Relaxed structures from a DFT study of a Si dangling bond (backed by two N and one O) near the interface of SiO2 on Si3N4

They can include metastable forms and reference structures, such as a clean host or a free molecule. Learned potentials proposed many of the starting structures, and made any amorphous part.

A reaction's end (H11N81O75Si97), relaxed in r2SCAN:
264
Lattice="11.3 0 0 0 11.3 0 0.0291 0.0511 25.4063" pbc="T T T"
O 6.3 10.148 0.134
Si 6.869 8.628 0.237
N 1.793 6.472 0.336
Si 3.211 9.735 0.303
O 10.504 10.591 0.313
O 8.997 5.901 0.364
N 10.716 7.867 0.42
Si 9.628 2.256 0.679
O 4.99 5.93 0.787
N 4.184 8.37 0.809
O 11.081 2.948 0.928
N 1.671 9.27 0.869
Si 1.151 2.017 1.049
Si 6.122 4.807 1.078
N 3.773 11.152 1.084
N 8.3 3.103 1.284
Si 3.476 3.832 1.318
Si 5.507 10.918 1.278
Si 10.009 6.619 1.404
N 6.264 1.046 1.612
O 2.555 2.54 1.663
N 5.086 3.519 1.721
N 9.259 0.87 1.818
N 6.627 7.97 1.824
Si 10.618 11.128 1.877
N 11.204 5.508 1.994
Si 1.526 6.133 1.957
Si 7.773 1.601 2.07
N 0.675 0.884 2.211
N 2.716 4.965 2.332
N 7.108 5.288 2.427
Si 5.029 8.419 2.369
Si 1.301 9.192 2.568
Si 5.516 2.163 2.722
Si 8.036 3.899 2.796
N 10.978 9.771 2.848
N 5.204 10.059 2.796
Si 7.394 6.931 2.949
N 9.151 7.111 2.896
H 10.266 9.054 2.943
Si 3.754 11.023 2.881
N 1.475 7.543 3.07
N 7.074 2.553 3.409
Si 10.98 4.615 3.448
H 3.625 6.886 3.466
N 2.381 10.183 3.505
N 4.304 1.269 3.63
N 0.879 3.425 3.737
N 9.492 3.845 3.73
N 4.404 7.487 3.685
Si 0.707 1.694 3.826
Si 2.384 4.243 3.847
H 9.719 1.855 4.084
N 10.463 1.277 4.444
Si 9.658 6.718 4.534
N 11.162 5.994 4.637
N 6.827 7.38 4.581
N 2.418 5.668 4.732
Si 1.343 6.919 4.721
N 1.956 1.139 4.902
N 3.435 3.522 4.991
Si 3.522 1.859 5.105
N 8.44 5.549 5.115
Si 1.891 10.711 5.093
H 7.413 2.454 5.204
Si 5.243 7.207 5.157
Si 9.031 4.013 5.452
N 0.326 10.4 5.667
Si 10.28 0.302 5.776
N 9.268 7.774 5.85
Si 7.787 6.84 5.924
N 8.066 2.701 5.959
Si 3.309 4.985 5.961
N 4.869 5.662 6.021
N 1.849 7.697 6.211
N 3.074 10.138 6.232
N 8.918 10.676 6.274
H 10.863 4.981 6.362
H 5.555 10.673 6.406
N 10.182 4.286 6.647
N 5.064 8.271 6.556
N 4.175 1.529 6.684
Si 3.353 8.518 6.796
Si 9.295 9.078 6.897
Si 4.285 11.125 6.963
N 10.739 0.848 7.308
N 2.279 5.164 7.373
Si 5.794 5.266 7.434
N 7.006 6.549 7.402
Si 0.361 10.633 7.374
Si 7.471 2.481 7.55
N 6.065 3.537 7.649
Si 1.824 6.789 7.741
N 7.697 9.156 7.752
Si 7.984 10.892 7.752
N 6.799 0.863 7.918
Si 6.329 8.131 7.857
N 10.761 9.283 7.953
N 1.635 0.201 8.148
Si 4.675 2.545 8.088
Si 10.255 3.788 8.242
N 0.589 3.151 8.273
N 3.164 7.684 8.325
Si 0.533 1.487 8.41
N 8.929 2.709 8.507
Si 1.958 4.058 8.634
N 4.221 10.836 8.693
N 3.268 3.083 8.885
N 4.903 5.538 8.852
N 0.581 6.947 8.945
Si 5.666 0.365 9.238
N 8.881 11.166 9.193
Si 0.238 8.602 9.304
Si 4.295 7.011 9.444
Si 2.6 10.959 9.437
N 5.615 8.142 9.469
Si 9.405 1.464 9.598
N 10.22 4.85 9.589
H 5.273 4.977 9.612
N 5.101 1.854 9.712
N 1.696 9.541 9.874
N 11.09 1.266 9.975
H 9.362 4.837 10.122
N 1.705 4.823 10.169
Si 0.243 5.734 10.208
N 6.47 10.644 10.301
Si 3.571 2.292 10.422
N 2.419 0.986 10.674
Si 8.055 11.176 10.682
Si 5.863 9.137 10.847
N 10.899 8.685 10.894
N 8.436 1.579 10.993
N 3.858 6.494 11.038
H 8.79 7.048 11.048
Si 0.652 0.86 11.379
Si 2.923 5.018 11.356
Si 1.171 9.211 11.472
N 3.674 3.475 11.715
N 11.161 6.248 11.843
Si 9.969 7.541 11.773
O 7.036 8.74 11.937
N 4.46 9.183 11.914
N 8.705 10.752 12.239
Si 3.76 7.642 12.32
N 0.945 10.675 12.284
N 2.03 8.01 12.407
Si 9.082 1.167 12.502
N 10.783 1.597 12.603
O 2.227 5.41 12.786
O 5.616 4.746 12.927
Si 1.146 6.609 12.941
Si 7.433 9.94 13.008
N 6.086 11.07 13.039
Si 4.538 3.544 13.256
N 9.62 8.166 13.329
Si 4.605 10.254 13.319
H 10.187 8.987 13.521
O 3.258 11.139 13.533
O 5.42 2.251 13.601
O 8.05 1.629 13.695
N 4.658 7.057 13.754
Si 1.696 10.749 13.81
Si 6.015 5.969 13.913
O 7.465 6.757 13.899
Si 6.511 1.147 13.97
Si 0.121 1.894 14.138
O 1.221 3.07 14.171
O 0.831 6.874 14.522
Si 8.419 7.949 14.529
O 0.902 0.561 14.638
O 3.616 3.754 14.621
O 1.52 9.423 14.686
N 7.569 9.446 14.657
N 4.843 9.552 14.903
O 10.277 2.223 15.211
Si 4.517 7.922 15.246
O 6.198 5.164 15.322
Si 2.259 3.29 15.413
O 6.387 0.532 15.484
Si 1.529 8.014 15.463
Si 6.283 10.191 15.64
O 3.05 7.621 15.837
O 9.125 7.774 15.971
O 2.438 1.87 16.236
O 5.639 7.407 16.33
O 1.525 4.355 16.449
Si 6.335 5.975 16.712
Si 10.25 2.004 16.806
O 10.503 5.784 16.82
O 0.814 8.232 16.887
O 8.754 1.556 17.148
Si 9.309 6.789 17.237
O 0.09 0.964 17.261
O 7.829 6.102 17.334
O 6.159 9.954 17.25
Si 1.697 0.895 17.363
Si 0.217 4.667 17.404
O 1.973 10.572 17.473
O 10.59 3.364 17.578
O 5.472 5.14 17.752
Si 1.218 9.254 18.096
O 4.688 2.794 18.361
Si 7.978 1.79 18.536
O 7.282 3.255 18.583
Si 5.837 10.771 18.621
O 6.839 0.704 18.703
O 2.264 1.575 18.726
Si 5.805 3.912 18.733
O 9.68 7.503 18.659
O 11.093 9.711 18.728
O 4.38 0.162 18.756
O 0.61 5.126 18.891
Si 3.831 1.647 19.123
O 2.094 8.404 19.193
Si 9.985 8.846 19.539
O 9.061 1.494 19.693
O 8.564 9.574 19.767
O 6.035 9.841 19.94
O 5.737 4.612 20.182
O 3.837 6.561 20.202
Si 0.743 4.98 20.494
Si 2.509 7.473 20.477
O 3.932 2.117 20.665
O 1.842 3.812 20.712
O 1.319 6.445 20.939
Si 7.377 9.843 20.855
O 10.615 8.745 21.045
Si 4.837 5.611 21.081
Si 8.975 0.993 21.229
O 10.655 4.551 21.278
Si 3.134 3.244 21.503
O 7.673 11.328 21.488
O 10.248 0.067 21.596
O 2.892 8.459 21.716
O 8.957 2.413 22.016
O 3.986 4.547 21.97
O 5.794 6.536 21.974
O 7.279 8.711 22.012
Si 10.844 9.961 22.127
Si 10.04 3.553 22.446
O 1.123 10.267 22.36
O 2.658 2.453 22.805
Si 6.812 7.403 22.873
O 11.28 2.674 22.979
Si 2.191 9.208 22.956
O 8.093 6.486 23.275
O 10.128 9.465 23.485
Si 1.4 2.929 23.668
O 9.331 4.326 23.688
O 1.442 4.613 23.737
O 1.273 8.147 23.78
O 3.671 6.548 23.994
O 3.221 9.83 24.057
Si 8.329 5.361 24.432
N 6.108 7.788 24.388
Si 2.533 5.502 24.567
H 9.531 1.82 24.715
O 1.494 1.87 24.895
O 6.913 4.768 25.012
Si 4.697 7.171 25.126
Si 9.959 9.271 25.077
O 3.352 4.238 25.175
O 8.44 8.888 25.343
Si 1.072 7.991 25.373

A reaction's end (H11N81O75Si97), relaxed in r2SCAN:
264
Lattice="11.3 0 0 0 11.3 0 0.0291 0.0511 25.4063" pbc="T T T"
Si 9.716 2.435 0.14
O 6.326 10.113 0.118
Si 6.862 8.582 0.215
N 1.773 6.465 0.314
Si 3.22 9.724 0.28
O 9.024 5.882 0.36
N 10.711 7.891 0.43
O 10.297 10.625 0.441
O 11.144 3.164 0.708
O 5.009 5.905 0.756
N 4.184 8.352 0.8
N 1.667 9.28 0.835
Si 1.035 2.064 0.996
Si 6.1 4.768 1.087
N 3.79 11.137 1.055
Si 5.525 10.917 1.234
Si 3.428 3.771 1.317
N 8.587 2.831 1.382
Si 10.015 6.631 1.408
N 6.265 1.061 1.532
O 2.471 2.495 1.654
N 5.053 3.499 1.717
N 6.631 7.919 1.807
Si 1.537 6.132 1.943
N 11.209 5.545 2.015
Si 10.473 11.085 2.011
Si 7.813 1.452 2.093
N 0.395 1.025 2.202
N 2.715 4.949 2.313
N 7.17 5.201 2.382
Si 5.048 8.416 2.356
N 8.847 0.17 2.488
Si 1.337 9.19 2.544
Si 5.543 2.148 2.68
Si 8.112 3.8 2.766
N 5.239 10.062 2.764
Si 7.4 6.867 2.931
N 9.144 7.108 2.892
N 11.04 9.735 2.89
Si 3.786 11.029 2.854
H 10.346 9.003 3.009
N 1.526 7.545 3.053
H 8.422 10.783 3.107
N 7.097 2.512 3.363
Si 10.984 4.656 3.464
H 3.555 7.005 3.471
N 2.388 10.225 3.465
N 4.325 1.269 3.607
N 0.88 3.475 3.748
N 4.405 7.504 3.674
Si 0.652 1.764 3.836
N 9.511 3.874 3.757
Si 2.393 4.267 3.842
H 9.658 1.791 4.106
Si 9.654 6.74 4.539
N 10.457 1.38 4.553
N 11.167 6.038 4.648
N 6.813 7.348 4.552
N 2.43 5.689 4.726
Si 1.354 6.939 4.713
N 1.945 1.169 4.852
N 3.441 3.536 4.978
Si 3.524 1.872 5.074
N 8.454 5.571 5.128
Si 5.233 7.208 5.146
Si 1.885 10.743 5.064
H 7.398 2.485 5.206
Si 9.035 4.032 5.46
N 0.331 10.433 5.676
Si 10.284 0.33 5.816
N 9.244 7.813 5.833
Si 7.776 6.855 5.916
N 8.05 2.733 5.96
Si 3.309 4.992 5.957
N 4.866 5.671 6.023
N 1.854 7.717 6.204
N 3.073 10.16 6.203
N 8.915 10.698 6.278
H 10.856 5.009 6.38
H 5.554 10.692 6.398
N 5.065 8.286 6.541
N 4.166 1.545 6.666
N 10.179 4.308 6.66
Si 3.353 8.54 6.783
Si 9.29 9.097 6.9
Si 4.28 11.143 6.948
N 10.736 0.844 7.352
N 2.276 5.175 7.368
Si 5.79 5.279 7.435
N 7 6.566 7.397
Si 0.373 10.639 7.384
Si 7.466 2.499 7.552
N 6.058 3.55 7.654
Si 1.827 6.803 7.734
N 7.691 9.173 7.751
Si 7.979 10.907 7.756
N 6.796 0.877 7.917
Si 6.323 8.147 7.853
N 10.764 9.288 7.951
Si 4.669 2.554 8.08
N 1.646 0.211 8.152
Si 10.254 3.797 8.249
N 0.589 3.157 8.279
N 3.166 7.701 8.315
Si 0.542 1.494 8.43
N 8.928 2.716 8.509
Si 1.957 4.069 8.631
N 4.222 10.844 8.68
N 3.264 3.092 8.883
N 4.898 5.553 8.852
N 0.585 6.954 8.943
Si 5.663 0.375 9.232
N 8.876 11.172 9.198
Si 0.239 8.608 9.305
Si 4.291 7.027 9.442
Si 2.607 10.965 9.439
N 5.612 8.158 9.466
Si 9.409 1.468 9.598
N 10.221 4.858 9.597
H 5.266 4.991 9.612
N 5.097 1.863 9.705
N 1.699 9.548 9.876
N 11.094 1.273 9.988
H 9.37 4.834 10.14
N 1.709 4.834 10.168
Si 0.246 5.742 10.209
N 6.463 10.658 10.304
Si 3.571 2.301 10.42
N 2.423 0.992 10.678
Si 8.049 11.188 10.687
Si 5.862 9.149 10.848
N 10.901 8.692 10.896
N 8.44 1.588 10.995
N 3.858 6.505 11.037
H 8.79 7.057 11.055
Si 0.655 0.865 11.389
Si 2.926 5.027 11.355
Si 1.173 9.217 11.474
N 3.676 3.483 11.715
N 11.163 6.256 11.845
Si 9.971 7.548 11.777
O 7.036 8.749 11.936
N 4.46 9.19 11.919
N 8.702 10.76 12.242
Si 3.761 7.649 12.323
N 0.949 10.68 12.289
N 2.031 8.016 12.412
Si 9.082 1.174 12.506
N 10.783 1.599 12.612
O 2.23 5.416 12.786
O 5.615 4.752 12.933
Si 1.148 6.614 12.943
Si 7.433 9.945 13.012
N 6.085 11.074 13.046
Si 4.536 3.549 13.259
N 9.624 8.172 13.335
Si 4.606 10.258 13.327
H 10.191 8.992 13.529
O 3.258 11.141 13.544
O 5.418 2.255 13.606
O 8.048 1.636 13.698
N 4.658 7.062 13.759
Si 1.696 10.75 13.817
Si 6.018 5.975 13.916
O 7.467 6.765 13.899
Si 6.51 1.152 13.976
Si 0.119 1.894 14.146
O 1.218 3.069 14.178
O 0.831 6.874 14.525
Si 8.423 7.953 14.535
O 0.9 0.561 14.646
O 3.612 3.757 14.625
O 1.516 9.423 14.691
N 7.572 9.45 14.662
N 4.845 9.554 14.911
O 10.274 2.219 15.218
O 6.208 5.171 15.325
Si 4.515 7.924 15.253
Si 2.257 3.288 15.418
O 6.387 0.536 15.49
Si 1.525 8.015 15.467
Si 6.286 10.193 15.647
O 3.047 7.625 15.843
O 9.124 7.773 15.979
O 2.438 1.866 16.239
O 5.633 7.406 16.339
O 1.518 4.348 16.456
Si 6.335 5.976 16.719
Si 10.247 1.995 16.813
O 10.498 5.782 16.834
O 0.805 8.232 16.89
O 8.757 1.531 17.156
O 0.091 0.96 17.267
Si 9.309 6.792 17.25
O 6.168 9.952 17.258
Si 1.699 0.89 17.364
Si 0.209 4.658 17.412
O 7.825 6.112 17.351
O 1.973 10.565 17.475
O 10.578 3.358 17.583
O 5.471 5.127 17.747
Si 1.22 9.248 18.101
O 4.692 2.774 18.35
Si 7.978 1.778 18.541
O 7.286 3.245 18.569
Si 5.84 10.759 18.632
O 6.835 0.698 18.721
O 2.268 1.565 18.727
Si 5.806 3.895 18.721
O 9.687 7.503 18.675
O 4.38 0.145 18.763
O 11.107 9.703 18.757
O 0.607 5.108 18.9
Si 3.835 1.633 19.122
O 2.102 8.388 19.185
Si 9.991 8.843 19.563
O 9.057 1.488 19.702
O 8.567 9.573 19.768
O 6.041 9.83 19.953
O 5.737 4.587 20.173
O 3.831 6.531 20.18
Si 0.745 4.969 20.503
Si 2.514 7.454 20.466
O 3.937 2.109 20.66
O 1.837 3.796 20.726
O 1.319 6.437 20.938
Si 7.386 9.829 20.865
Si 4.833 5.589 21.064
O 10.595 8.753 21.083
Si 8.976 0.99 21.241
O 10.65 4.555 21.289
Si 3.136 3.227 21.508
O 7.684 11.311 21.506
O 10.262 0.081 21.597
O 2.908 8.437 21.704
O 5.787 6.527 21.944
O 8.949 2.421 22.014
O 3.99 4.531 21.965
O 7.301 8.682 22.012
Si 10.862 9.984 22.145
O 1.151 10.265 22.331
Si 10.057 3.532 22.44
O 2.678 2.427 22.81
O 11.302 2.646 22.936
Si 6.803 7.374 22.86
Si 2.203 9.194 22.937
O 8.06 6.414 23.267
O 10.189 9.546 23.543
Si 1.408 2.882 23.67
O 9.374 4.294 23.733
O 1.442 4.575 23.719
O 1.271 8.141 23.758
O 3.658 6.513 23.987
O 3.241 9.805 24.035
Si 8.333 5.334 24.449
N 6.088 7.754 24.367
Si 2.514 5.473 24.56
O 1.482 1.787 24.875
O 6.975 4.646 25.069
Si 4.68 7.147 25.112
Si 9.922 9.293 25.112
O 3.327 4.208 25.179
O 8.422 8.782 25.247
Si 1.06 7.993 25.351

A reaction's end (H11N81O75Si97), relaxed in HSE06:
264
Lattice="11.3 0 0 0 11.3 0 0.0291 0.0511 25.4063" pbc="T T T"
O 6.302 10.148 0.143
Si 6.866 8.629 0.245
Si 3.215 9.731 0.311
O 10.495 10.59 0.328
O 9.012 5.899 0.361
N 1.792 6.477 0.354
N 10.717 7.872 0.439
Si 9.632 2.258 0.7
O 4.999 5.923 0.793
N 4.192 8.371 0.816
N 1.676 9.27 0.881
O 11.081 2.954 0.953
Si 1.152 2.032 1.066
Si 6.13 4.8 1.084
N 3.777 11.147 1.092
N 8.299 3.1 1.298
Si 3.481 3.839 1.332
Si 5.509 10.914 1.288
Si 10.009 6.618 1.412
N 6.268 1.04 1.626
O 2.556 2.55 1.683
N 5.09 3.518 1.728
N 9.264 0.877 1.832
N 6.626 7.967 1.83
Si 10.621 11.133 1.886
N 11.204 5.514 2.01
Si 1.524 6.139 1.975
Si 7.775 1.602 2.082
N 0.678 0.888 2.217
N 2.716 4.97 2.343
N 7.112 5.287 2.43
Si 5.032 8.42 2.377
Si 1.304 9.198 2.577
Si 5.519 2.161 2.726
Si 8.035 3.898 2.808
N 5.204 10.059 2.804
N 9.149 7.111 2.898
H 10.271 9.06 2.944
N 10.983 9.777 2.855
Si 3.755 11.024 2.886
Si 7.394 6.927 2.953
N 1.473 7.549 3.083
N 7.075 2.551 3.416
Si 10.979 4.621 3.461
H 3.619 6.894 3.47
N 2.383 10.187 3.513
N 4.306 1.269 3.634
N 0.874 3.425 3.743
N 9.49 3.85 3.743
N 4.402 7.489 3.688
Si 0.707 1.694 3.829
Si 2.378 4.239 3.85
H 9.73 1.879 4.103
N 10.464 1.281 4.447
Si 9.652 6.718 4.533
N 11.158 5.998 4.646
N 6.821 7.38 4.578
N 2.411 5.666 4.733
Si 1.341 6.919 4.727
N 1.958 1.141 4.903
N 3.427 3.523 4.995
Si 3.522 1.861 5.105
N 8.433 5.556 5.11
Si 1.891 10.716 5.1
H 7.417 2.461 5.202
Si 5.239 7.204 5.157
Si 9.027 4.023 5.46
N 0.323 10.41 5.672
Si 10.281 0.306 5.778
N 9.26 7.779 5.843
Si 7.781 6.849 5.918
N 8.062 2.712 5.961
Si 3.306 4.987 5.96
N 4.866 5.662 6.017
N 1.856 7.694 6.214
N 3.067 10.139 6.239
N 8.918 10.679 6.272
H 10.839 5.01 6.372
H 5.549 10.665 6.423
N 5.06 8.271 6.551
N 4.175 1.53 6.682
N 10.167 4.309 6.658
Si 3.352 8.52 6.796
Si 9.29 9.082 6.891
Si 4.277 11.127 6.969
N 10.728 0.847 7.316
N 2.283 5.166 7.372
Si 5.791 5.269 7.428
N 6.999 6.553 7.393
Si 0.35 10.636 7.378
Si 7.467 2.487 7.55
N 6.062 3.541 7.648
Si 1.832 6.788 7.742
N 7.689 9.159 7.732
Si 7.976 10.893 7.744
Si 6.323 8.133 7.846
N 6.793 0.868 7.913
N 10.755 9.28 7.948
N 1.628 0.205 8.138
Si 4.676 2.543 8.084
Si 10.252 3.793 8.246
N 0.586 3.154 8.27
N 3.167 7.688 8.325
Si 0.53 1.491 8.408
N 8.927 2.712 8.505
Si 1.958 4.061 8.629
N 4.211 10.842 8.696
N 4.905 5.54 8.846
N 3.266 3.084 8.877
N 0.586 6.947 8.939
Si 5.66 0.368 9.231
N 8.874 11.159 9.182
Si 0.239 8.601 9.295
Si 4.301 7.013 9.437
Si 2.59 10.968 9.428
N 5.619 8.144 9.458
Si 9.408 1.454 9.576
N 10.223 4.856 9.59
H 5.277 4.981 9.604
N 5.092 1.855 9.704
N 1.69 9.546 9.859
N 11.087 1.261 9.966
H 9.377 4.829 10.138
N 1.711 4.829 10.16
Si 0.249 5.739 10.201
N 6.466 10.647 10.291
Si 3.563 2.293 10.411
N 2.406 0.992 10.662
Si 8.05 11.178 10.671
Si 5.872 9.136 10.837
N 10.906 8.678 10.887
N 8.441 1.573 10.973
N 3.867 6.49 11.028
H 8.802 7.035 11.037
Si 2.93 5.02 11.345
Si 0.651 0.854 11.365
Si 1.175 9.208 11.458
N 3.669 3.473 11.706
N 11.173 6.251 11.837
Si 9.976 7.535 11.765
O 7.054 8.743 11.913
N 4.478 9.167 11.906
N 8.709 10.755 12.224
Si 3.768 7.634 12.31
N 0.951 10.672 12.267
N 2.043 8.014 12.393
Si 9.085 1.167 12.483
N 10.789 1.588 12.588
O 2.238 5.418 12.773
O 5.603 4.736 12.933
Si 1.158 6.616 12.928
Si 7.444 9.935 12.993
N 6.094 11.059 13.024
Si 4.527 3.531 13.249
N 9.613 8.163 13.315
Si 4.62 10.237 13.305
H 10.18 8.979 13.515
O 3.272 11.116 13.506
O 5.41 2.238 13.584
O 8.042 1.638 13.66
N 4.66 7.052 13.746
Si 1.711 10.743 13.786
Si 6.513 1.143 13.945
Si 6.012 5.961 13.909
O 7.458 6.751 13.886
Si 0.118 1.879 14.128
O 1.176 3.088 14.201
O 0.844 6.886 14.507
Si 8.414 7.94 14.514
O 0.942 0.57 14.61
O 3.595 3.728 14.607
N 7.574 9.441 14.641
O 1.522 9.427 14.671
N 4.856 9.545 14.889
O 10.251 2.139 15.191
Si 4.525 7.918 15.236
O 6.202 5.162 15.317
Si 2.242 3.292 15.417
O 6.399 0.53 15.458
Si 1.539 8.024 15.451
Si 6.291 10.192 15.621
O 3.057 7.631 15.822
O 9.114 7.76 15.956
O 2.42 1.88 16.248
O 5.639 7.398 16.322
O 1.535 4.372 16.452
Si 6.337 5.97 16.706
Si 10.245 1.983 16.791
O 10.509 5.801 16.831
O 0.832 8.244 16.877
O 8.757 1.546 17.166
Si 9.302 6.793 17.233
O 6.16 9.968 17.233
O 0.092 0.966 17.271
O 7.828 6.1 17.329
Si 1.697 0.899 17.374
Si 0.214 4.667 17.392
O 10.582 3.369 17.508
O 1.971 10.578 17.487
O 5.48 5.126 17.741
Si 1.224 9.253 18.098
O 4.692 2.795 18.387
Si 7.981 1.787 18.55
O 7.284 3.249 18.594
Si 5.843 10.77 18.611
O 6.846 0.698 18.706
O 2.274 1.571 18.733
Si 5.812 3.913 18.738
O 9.66 7.514 18.654
O 11.098 9.693 18.733
O 4.391 0.165 18.758
O 0.592 5.079 18.892
Si 3.837 1.642 19.136
O 2.1 8.402 19.191
Si 9.981 8.844 19.544
O 9.055 1.496 19.712
O 8.565 9.574 19.777
O 6.041 9.836 19.926
O 5.749 4.632 20.175
O 3.839 6.567 20.213
Si 0.74 4.965 20.492
Si 2.505 7.471 20.476
O 3.924 2.104 20.679
O 1.844 3.808 20.725
O 1.313 6.437 20.91
Si 7.372 9.84 20.855
Si 4.842 5.614 21.081
O 10.605 8.744 21.052
Si 8.971 0.986 21.244
O 10.656 4.541 21.282
Si 3.136 3.241 21.511
O 7.667 11.322 21.493
O 10.237 0.057 21.612
O 2.869 8.452 21.723
O 8.966 2.402 22.034
O 3.999 4.539 21.957
O 5.792 6.534 21.983
O 7.264 8.71 22.009
Si 10.836 9.953 22.139
O 1.113 10.258 22.371
Si 10.042 3.551 22.453
O 2.66 2.466 22.82
Si 6.808 7.404 22.878
O 11.285 2.69 22.999
Si 2.182 9.203 22.968
O 8.087 6.489 23.282
O 10.128 9.459 23.501
Si 1.405 2.947 23.683
O 9.323 4.331 23.68
O 1.451 4.624 23.753
O 1.27 8.146 23.799
O 3.672 6.548 24.016
O 3.213 9.825 24.066
Si 8.331 5.364 24.435
N 6.109 7.789 24.395
Si 2.536 5.508 24.59
H 9.54 1.829 24.733
O 1.497 1.896 24.913
O 6.924 4.766 25.022
Si 4.704 7.167 25.139
Si 9.956 9.27 25.092
O 3.348 4.241 25.192
Si 1.072 7.994 25.39
O 8.438 8.887 25.357
